Relaxed point defects in BaThBr6 (Pmma)

Each is one defect in a periodic cell, named by the atoms that it adds and removes. Nearby atoms may have rearranged, and its site needn't be the most stable one. Unless it was free, the lattice is the bulk crystal's, which may come from another functional.

One interstitial H atom (Ba6Br36HTh6, charge +1), loosely relaxed in r2SCAN+rVV10:
49
Lattice="-9.4339 -4.5449 0 0 -4.5449 -11.5855 9.4339 -9.0899 0" pbc="T T T"
Br 2.283 -11.352 -11.176
Br 2.405 -15.994 -11.143
Br 2.458 -6.746 -11.122
Br -3.988 -13.638 -10.069
Br -0.687 -13.65 -10.078
Br 5.471 -13.898 -9.939
Br -3.975 -8.887 -9.899
Br -0.683 -8.869 -9.888
Br -0.674 -4.788 -9.895
Th 7.107 -11.408 -9.009
Th -2.328 -11.336 -8.968
Ba 2.371 -13.68 -8.822
Ba 2.403 -9.06 -8.759
Ba -7.048 -9.107 -8.679
Th -2.333 -6.846 -8.402
Br 4.424 -11.416 -7.688
Br 0.313 -15.926 -7.643
Br -4.973 -11.361 -7.58
Br 0.354 -11.36 -7.641
Br -5.138 -6.813 -7.324
Br 0.45 -6.839 -7.281
Br -2.334 -13.653 -6.912
Br -2.329 -9.188 -6.661
Br -2.344 -4.466 -6.654
Br 2.411 -13.649 -4.77
Br 2.432 -9.027 -4.745
Br 2.299 -4.593 -4.695
Br 5.039 -11.328 -4.192
Br -0.289 -2.254 -4.185
Br -0.267 -11.245 -4.113
Br 5.081 -6.691 -4.059
Br -4.35 -6.971 -3.993
Br -0.327 -6.917 -3.891
Ba 7.13 -9.017 -3.263
Ba -2.392 -4.583 -3.206
Th 2.406 -11.382 -2.715
Th 2.413 -6.863 -2.672
Th -7.07 -6.8 -2.703
Ba -2.331 -9.115 -2.578
Br 0.657 -13.638 -1.646
Br 0.789 -9.176 -1.554
Br 4.17 -9.116 -1.615
Br -5.315 -4.532 -1.647
Br 0.546 -4.357 -1.553
Br 3.956 -4.564 -1.544
H -1.009 -2.932 -0.95
Br -2.32 -2.254 -0.799
Br 7.106 -7.042 -0.433
Br -2.326 -6.621 -0.402

One interstitial H atom (Ba6Br36HTh6, charge -1), loosely relaxed in r2SCAN+rVV10:
49
Lattice="-9.4339 -4.5449 0 0 -4.5449 -11.5855 9.4339 -9.0899 0" pbc="T T T"
Br 2.395 -15.876 -11.153
Br 2.317 -6.819 -11.177
Br 2.332 -11.388 -11.143
Br -4.041 -9.085 -10.055
Br -0.694 -9.081 -10.058
Br -0.7 -13.76 -9.906
Br 5.408 -13.505 -9.898
Br 5.436 -9.216 -9.928
Br -0.729 -4.414 -9.92
Th -2.359 -11.381 -8.969
Th -2.369 -6.789 -8.96
Ba -7.116 -9.077 -8.796
Ba 2.383 -9.098 -8.805
Ba 2.355 -13.632 -8.708
Th 7.07 -11.357 -8.36
Br -5.111 -11.325 -7.639
Br 0.364 -11.31 -7.62
Br -5.093 -6.865 -7.593
Br 0.379 -6.854 -7.611
Br 0.463 -15.915 -7.348
Br 4.24 -11.346 -7.349
Br -2.367 -9.094 -6.893
Br -2.369 -13.286 -6.72
Br -2.36 -4.874 -6.72
H 7.071 -11.363 -6.349
Br 2.367 -9.077 -4.755
Br 2.335 -4.525 -4.754
Br 2.353 -13.659 -4.744
Br -0.267 -11.341 -4.154
Br 4.984 -6.782 -4.164
Br -4.399 -6.819 -4.075
Br -0.327 -6.817 -4.089
Br 5.023 -11.384 -3.999
Br -0.341 -2.291 -3.995
Ba -2.362 -9.122 -2.976
Ba 7.065 -9.037 -3.01
Ba -2.37 -4.56 -2.861
Th 2.341 -11.347 -2.678
Th -7.09 -6.822 -2.69
Th 2.364 -6.822 -2.703
Br 0.652 -13.602 -1.605
Br 0.656 -9.085 -1.609
Br 4.054 -9.059 -1.613
Br -5.408 -4.566 -1.6
Br 0.668 -4.578 -1.606
Br 4.043 -4.552 -1.603
Br -2.363 -11.365 -0.782
Br -2.362 -6.897 -0.494
Br -2.375 -2.183 -0.489

One interstitial H atom (Ba6Br36HTh6, atomic moments summing to 0.6 μB), loosely relaxed in r2SCAN+rVV10:
49
Lattice="-9.4339 -4.5449 0 0 -4.5449 -11.5855 9.4339 -9.0899 0" pbc="T T T"
Br 2.352 -15.91 -11.124
Br 2.353 -11.35 -11.128
Br 2.348 -6.806 -11.125
Br -4.048 -13.609 -9.995
Br -0.681 -13.612 -9.996
Br 5.398 -13.627 -9.97
Br -4.057 -9.086 -10.008
Br -0.676 -9.082 -10.01
Br -0.694 -4.539 -9.97
Th -2.363 -11.34 -8.907
Th 7.07 -11.322 -8.867
Th -2.367 -6.845 -8.94
Ba 2.356 -13.624 -8.726
Ba -7.088 -9.084 -8.713
Ba 2.353 -9.069 -8.719
Br 0.352 -15.887 -7.529
Br -5.073 -11.34 -7.531
Br 0.346 -11.339 -7.539
Br 4.355 -11.343 -7.529
Br -5.049 -6.817 -7.535
Br 0.311 -6.814 -7.53
Br -2.365 -13.519 -6.821
Br -2.365 -9.086 -6.843
Br -2.367 -4.621 -6.712
H 7.071 -11.667 -6.571
Br 2.352 -13.629 -4.76
Br 2.357 -9.084 -4.752
Br 2.343 -4.541 -4.76
Br -0.335 -11.354 -4.065
Br 5.051 -11.353 -4.066
Br -4.392 -6.82 -4.065
Br -0.343 -6.823 -4.057
Br 5.04 -6.807 -4.061
Br -0.351 -2.262 -4.07
Ba -2.366 -9.09 -2.864
Ba 7.067 -9.073 -2.875
Ba -2.367 -4.545 -2.884
Th 2.35 -11.359 -2.689
Th -7.086 -6.811 -2.694
Th 2.353 -6.813 -2.688
Br 0.667 -13.633 -1.598
Br 0.675 -9.087 -1.594
Br 4.035 -9.09 -1.593
Br -5.4 -4.542 -1.607
Br 0.665 -4.534 -1.606
Br 4.026 -4.533 -1.598
Br -2.367 -11.354 -0.49
Br -2.364 -6.804 -0.477
Br -2.368 -2.265 -0.476
